Relaxed surfaces of Cu2HgSiS4 (Pmn21)

Miller indices refer to the conventional cell with roughly a = 7.6 Å, b = 6.5 Å, c = 6.3 Å. A slab's termination, or an adsorbate's site, needn't be the most stable one. Unless it was free, the lattice is the bulk crystal's, which may come from another functional.

A (010) slab (8 Cu, 4 Hg, 16 S and 4 Si atoms), relaxed in r2SCAN:
32
Lattice="6.2665 0 0 0 7.6102 0 0 0 24.979" pbc="T T F"
S 4.007 1.69 7.026
S 4.007 5.92 7.026
S 1.082 0 7.686
Cu 6.099 1.816 7.765
Cu 6.099 5.794 7.765
Si 3.219 0 8.053
Hg 3.198 3.805 8.186
S 0.621 3.805 8.417
Hg 6.22 0 10.139
S 3.654 0 10.174
Si 0.021 3.805 10.487
S 4.154 3.805 10.62
Cu 3.12 1.896 11.359
Cu 3.12 5.715 11.359
S 0.832 2.081 11.469
S 0.832 5.53 11.469
S 3.965 1.725 13.51
S 3.965 5.886 13.51
Cu 6.253 1.91 13.62
Cu 6.253 5.701 13.62
S 1.02 0 14.359
Si 3.155 0 14.492
S 0.521 3.805 14.805
Hg 3.087 3.805 14.84
S 3.754 0 16.562
Hg 0.065 0 16.793
Si 0.085 3.805 16.926
Cu 2.966 1.989 17.214
Cu 2.966 5.621 17.214
S 4.216 3.805 17.293
S 0.873 2.115 17.953
S 0.873 5.495 17.953

A (120) slab (16 Cu, 8 Hg, 32 S and 8 Si atoms), relaxed in r2SCAN:
64
Lattice="6.2665 0 0 0 16.5293 0 0 0 26.9289" pbc="T T F"
S 4.11 0.567 7.071
S 0.51 3.223 7.375
Cu 6.205 1.077 7.714
Hg 2.846 2.579 7.731
S 1.13 15.821 8.249
S 4.058 13.976 8.394
Si 3.261 15.916 8.646
Cu 6.15 14.233 9.122
Si 0.04 4.019 9.325
S 4.141 4.072 9.391
S 0.775 5.968 9.514
S 4.001 10.167 10.011
Cu 2.9 5.795 10.072
Hg 3.201 12.55 10.333
Hg 6.237 0.319 10.543
S 0.634 12.656 10.526
S 3.657 0.308 10.566
Cu 6.086 10.574 10.668
Cu 3.117 2.565 10.807
S 0.822 2.737 10.89
S 1.062 8.918 11.439
Cu 0.044 6.853 11.487
S 4.031 7.12 11.45
Si 3.193 9.094 11.659
Si 0.039 13.506 12.418
Cu 3.138 15.6 12.426
S 4.17 13.557 12.525
S 0.847 15.48 12.588
S 3.979 3.18 12.895
Cu 6.263 3.412 12.935
S 0.555 5.61 13.344
Hg 3.104 5.618 13.35
S 3.689 9.93 13.585
Hg 6.237 9.921 13.579
Cu 3.13 12.128 13.994
S 0.846 12.36 14.034
S 3.98 0.06 14.341
S 1.037 1.983 14.404
Si 3.172 2.034 14.511
Cu 0.005 16.469 14.503
Si 0.06 6.446 15.269
Cu 3.177 8.687 15.442
S 4.195 6.622 15.49
S 0.898 8.42 15.479
S 3.955 12.803 16.039
Cu 6.25 12.975 16.122
Cu 2.953 4.966 16.261
S 3.767 2.884 16.403
S 0.524 15.232 16.363
Hg 3.104 15.221 16.386
Hg 0.067 2.99 16.596
S 0.868 5.372 16.918
Cu 6.034 9.745 16.857
S 3.908 9.572 17.415
S 1.007 11.468 17.538
Si 3.173 11.521 17.604
Cu 3.017 1.306 17.807
Si 0.127 16.154 18.283
S 0.925 1.564 18.535
S 4.264 16.249 18.68
Hg 5.979 12.961 19.198
Cu 3.072 14.462 19.215
S 3.644 12.317 19.554
S 0.977 14.973 19.858

A (110) slab (12 Cu, 6 Hg, 24 S and 6 Si atoms), relaxed in r2SCAN:
48
Lattice="6.2665 0 0 0 9.9737 0 0 0 27.9345" pbc="T T F"
S 0.503 2.404 7.052
Hg 2.847 1.93 7.552
S 4.084 9.767 7.558
Cu 6.173 0.465 8.01
S 0.779 5.667 8.244
Si 0.051 3.754 8.676
S 4.152 3.801 8.741
Cu 2.894 5.635 8.854
S 1.093 9.016 9.227
Si 3.226 9.188 9.433
S 4.06 7.262 9.811
Cu 0.078 7.064 9.905
Cu 3.127 2.842 10.565
S 0.842 3.049 10.565
S 3.698 0.624 10.994
Hg 6.256 0.647 10.989
Hg 3.106 6.402 12.086
S 0.574 6.466 12.07
Cu 0.002 4.254 12.343
S 3.994 4.002 12.405
Cu 3.144 9.911 13.109
S 0.857 9.793 13.284
Si 0.044 7.841 13.636
S 4.176 7.979 13.797
S 1.043 3.258 14.137
Si 3.177 3.396 14.298
S 3.99 1.444 14.651
Cu 0.011 1.327 14.825
S 0.861 7.235 15.53
Cu 3.135 6.984 15.592
Hg 6.239 4.836 15.849
S 3.707 4.772 15.865
S 0.565 0.639 16.94
Hg 3.123 0.617 16.945
S 3.975 8.188 17.37
Cu 6.261 8.396 17.37
Cu 3.211 4.174 18.029
S 0.926 3.975 18.123
Si 0.092 2.05 18.502
S 4.226 2.222 18.708
Cu 6.027 5.602 19.081
S 1.018 7.436 19.194
Si 3.184 7.483 19.259
S 3.912 5.571 19.69
Cu 3.04 0.799 19.925
S 0.951 1.47 20.376
Hg 5.981 9.307 20.383
S 3.637 8.833 20.882

A (230) slab (24 Cu, 12 Hg, 48 S and 12 Si atoms), relaxed in r2SCAN with the first 48 atoms held:
96
Lattice="6.2665 0 0 0 26.2197 0 0 0 27.1711" pbc="T T F"
Cu 6.255 7.097 10.82
S 3.975 19.99 10.839
Cu 6.255 20.221 10.812
Si 0.024 13.684 10.86
S 0.842 15.666 10.922
Hg 3.089 22.424 10.86
S 0.548 22.454 10.914
S 4.154 13.781 11.031
S 1.021 18.922 12.397
S 3.681 10.249 12.515
S 3.975 17.037 12.507
Hg 6.222 10.279 12.569
Cu 3.122 12.482 12.617
S 0.842 12.713 12.589
Si 3.157 19.019 12.569
Cu 3.122 25.606 12.609
S 3.975 3.567 12.711
Cu 6.255 3.798 12.683
Hg 3.089 6.001 12.731
Cu 6.255 16.894 12.691
Si 0.024 23.481 12.731
S 0.548 6.031 12.785
S 0.842 25.463 12.793
S 4.154 23.577 12.903
S 1.021 2.499 14.269
S 3.975 0.614 14.378
Si 3.157 2.596 14.44
S 3.681 20.045 14.386
Hg 6.222 20.076 14.44
Cu 3.122 9.183 14.48
Cu 3.122 22.278 14.488
S 0.842 22.51 14.461
Cu 6.255 0.471 14.562
Si 0.024 7.058 14.602
S 3.975 13.363 14.582
Cu 6.255 13.595 14.555
Hg 3.089 15.798 14.602
S 0.842 9.04 14.664
S 0.548 15.828 14.656
S 4.154 7.154 14.774
S 1.021 12.296 16.14
S 3.975 10.41 16.249
S 3.681 3.622 16.257
Hg 6.222 3.653 16.311
S 0.842 6.087 16.332
Si 3.157 12.392 16.311
Cu 3.122 5.855 16.359
Cu 3.122 18.979 16.351
S 4.09 0.319 7.113
S 0.487 3.006 7.139
Hg 2.813 2.381 7.523
Cu 6.175 0.916 7.689
S 1.104 25.433 8.426
S 4.003 23.579 8.756
Si 3.236 25.543 8.811
Si 0.02 3.977 9.011
S 0.738 5.936 8.976
S 4.014 10.136 8.955
S 0.485 12.745 8.988
S 4.121 3.982 9.08
Hg 2.853 12.277 9.44
Cu 6.103 23.938 9.404
Cu 2.865 5.762 9.494
Cu 6.105 10.672 9.519
S 1.045 9.091 10.489
S 3.648 0.427 10.63
Hg 6.23 0.436 10.631
Cu 3.103 2.7 10.699
S 0.806 2.879 10.714
S 4.009 7.25 10.678
Si 3.178 9.218 10.697
Cu 2.938 15.548 11.333
Cu 6.071 10.528 15.838
Si 0.045 16.859 16.474
S 0.876 18.827 16.493
S 3.939 23.197 16.457
Cu 6.236 23.377 16.472
S 0.514 25.649 16.541
Hg 3.097 25.64 16.54
S 4.178 16.986 16.682
Hg 5.986 13.799 17.731
Cu 2.972 15.404 17.652
Cu 5.999 20.314 17.677
Cu 2.97 2.139 17.767
S 0.988 22.095 18.091
S 3.618 13.332 18.183
S 0.881 15.94 18.216
S 3.871 20.141 18.195
Si 3.153 22.1 18.16
Si 0.103 0.534 18.36
S 0.87 2.498 18.415
S 4.237 0.644 18.745
Cu 3.041 25.16 19.482
Hg 5.946 23.696 19.648
S 3.62 23.071 20.032
S 0.957 25.758 20.058
